Relaxed crystal structures

AlSi7C7N (Pmn21), relaxed in r2SCAN+rVV10:
{"group": "Pmn2_1", "cell": {"a": 3.075, "b": 21.308, "c": 5.041}, "sites": [["Al", "2a", 0, 0.0203, 0], ["Si", "2a", 0, 0.1053, 0.4902], ["Si", "2a", 0, 0.2713, -0.0149], ["Si", "2a", 0, 0.3542, 0.4857], ["Si", "2a", 0, 0.5209, -0.0144], ["Si", "2a", 0, 0.6039, 0.4855], ["Si", "2a", 0, 0.7707, -0.014], ["Si", "2a", 0, 0.8535, 0.4831], ["N", "2a", 0, 0.0247, 0.3818], ["C", "2a", 0, 0.106, 0.8595], ["C", "2a", 0, 0.2707, 0.3612], ["C", "2a", 0, 0.3546, 0.8615], ["C", "2a", 0, 0.5206, 0.3615], ["C", "2a", 0, 0.6042, 0.8614], ["C", "2a", 0, 0.77, 0.3615], ["C", "2a", 0, 0.8547, 0.8603]]}

SiC (R3m), relaxed in r2SCAN+rVV10:
{"group": "R3m", "cell": {"a": 3.073, "c": 75.603}, "sites": [["Si", "3a", 0, 0, 0], ["Si", "3a", 0, 0, 0.0998], ["Si", "3a", 0, 0, 0.1665], ["Si", "3a", 0, 0, 0.2333], ["Si", "3a", 0, 0, 0.3], ["Si", "3a", 0, 0, 0.3666], ["Si", "3a", 0, 0, 0.7332], ["Si", "3a", 0, 0, 0.7999], ["Si", "3a", 0, 0, 0.8666], ["Si", "3a", 0, 0, 0.9333], ["C", "3a", 0, 0, 0.0251], ["C", "3a", 0, 0, 0.1249], ["C", "3a", 0, 0, 0.1916], ["C", "3a", 0, 0, 0.2583], ["C", "3a", 0, 0, 0.325], ["C", "3a", 0, 0, 0.3916], ["C", "3a", 0, 0, 0.7582], ["C", "3a", 0, 0, 0.8249], ["C", "3a", 0, 0, 0.8916], ["C", "3a", 0, 0, 0.9583]]}

GeSi19C20 (Pm), relaxed in r2SCAN+rVV10:
{"group": "Pm", "cell": {"a": 5.335, "b": 3.08, "c": 25.266, "beta": 90}, "sites": [["Si", "1a", 0.6667, 0, 0], ["Si", "1b", 0.1665, 0.5, 0.0001], ["Si", "1a", -0.0004, 0, 0.1], ["Si", "1b", 0.5002, 0.5, 0.0997], ["Si", "1a", 0.6652, 0, 0.1997], ["Si", "1b", 0.1678, 0.5, 0.1994], ["Ge", "1a", 0.0007, 0, 0.301], ["Si", "1b", 0.4994, 0.5, 0.3004], ["Si", "1a", 0.6655, 0, 0.4018], ["Si", "1b", 0.1681, 0.5, 0.4024], ["Si", "1a", 0, 0, 0.5016], ["Si", "1b", 0.5002, 0.5, 0.5018], ["Si", "1a", 0.3334, 0, 0.6013], ["Si", "1b", 0.8335, 0.5, 0.6013], ["Si", "1a", 0.0001, 0, 0.7009], ["Si", "1b", 0.5001, 0.5, 0.7009], ["Si", "1a", 0.6667, 0, 0.8005], ["Si", "1b", 0.1667, 0.5, 0.8005], ["Si", "1a", 0, 0, 0.9003], ["Si", "1b", 0.4999, 0.5, 0.9003], ["C", "1a", 0.6667, 0, 0.0749], ["C", "1b", 0.1665, 0.5, 0.0751], ["C", "1a", -0.0006, 0, 0.1751], ["C", "1b", 0.5003, 0.5, 0.1745], ["C", "1a", 0.6576, 0, 0.2747], ["C", "1b", 0.1757, 0.5, 0.2738], ["C", "1a", 0.0003, 0, 0.3789], ["C", "1b", 0.5, 0.5, 0.3761], ["C", "1a", 0.666, 0, 0.477], ["C", "1b", 0.1676, 0.5, 0.4773], ["C", "1a", -0.0001, 0, 0.5764], ["C", "1b", 0.5003, 0.5, 0.5765], ["C", "1a", 0.3334, 0, 0.6763], ["C", "1b", 0.8335, 0.5, 0.6763], ["C", "1a", 0, 0, 0.7756], ["C", "1b", 0.5, 0.5, 0.7756], ["C", "1a", 0.6667, 0, 0.8755], ["C", "1b", 0.1667, 0.5, 0.8755], ["C", "1a", 0, 0, 0.9752], ["C", "1b", 0.4999, 0.5, 0.9752]]}

GeSi19C20 (P3m1), relaxed in r2SCAN+rVV10:
{"group": "P3m1", "cell": {"a": 6.161, "c": 25.265}, "sites": [["Si", "1c", "2/3", "1/3", 0], ["Si", "3d", 0.1666, 0.8334, 0.0001], ["Si", "1a", 0, 0, 0.1001], ["Si", "3d", 0.5001, 0.4999, 0.0998], ["Si", "1c", "2/3", "1/3", 0.1998], ["Si", "3d", 0.1673, 0.8327, 0.1995], ["Ge", "1a", 0, 0, 0.3004], ["Si", "3d", 0.4996, 0.5004, 0.3], ["Si", "1c", "2/3", "1/3", 0.4002], ["Si", "3d", 0.1672, 0.8328, 0.4008], ["Si", "1a", 0, 0, 0.5003], ["Si", "3d", 0.4999, 0.5001, 0.5002], ["Si", "1b", "1/3", "2/3", 0.6], ["Si", "3d", 0.8327, 0.1673, 0.5998], ["Ge", "1a", 0, 0, 0.7006], ["Si", "3d", 0.5004, 0.4996, 0.7002], ["Si", "1b", "1/3", "2/3", 0.8004], ["Si", "3d", 0.8327, 0.1673, 0.8011], ["Si", "1a", 0, 0, 0.9003], ["Si", "3d", 0.4999, 0.5001, 0.9005], ["C", "1c", "2/3", "1/3", 0.0749], ["C", "3d", 0.1666, 0.8334, 0.0751], ["C", "1a", 0, 0, 0.1753], ["C", "3d", 0.5002, 0.4998, 0.1747], ["C", "1c", "2/3", "1/3", 0.2751], ["C", "3d", 0.1712, 0.8288, 0.2742], ["C", "1a", 0, 0, 0.378], ["C", "3d", 0.4999, 0.5001, 0.3753], ["C", "1c", "2/3", "1/3", 0.4754], ["C", "3d", 0.167, 0.833, 0.4758], ["C", "1a", 0, 0, 0.5754], ["C", "3d", 0.4999, 0.5001, 0.5749], ["C", "1b", "1/3", "2/3", 0.6754], ["C", "3d", 0.8288, 0.1712, 0.6745], ["C", "1a", 0, 0, 0.7783], ["C", "3d", 0.5001, 0.4999, 0.7755], ["C", "1b", "1/3", "2/3", 0.8756], ["C", "3d", 0.8329, 0.1671, 0.876], ["C", "1a", 0, 0, 0.9752], ["C", "3d", 0.4999, 0.5001, 0.9753]]}
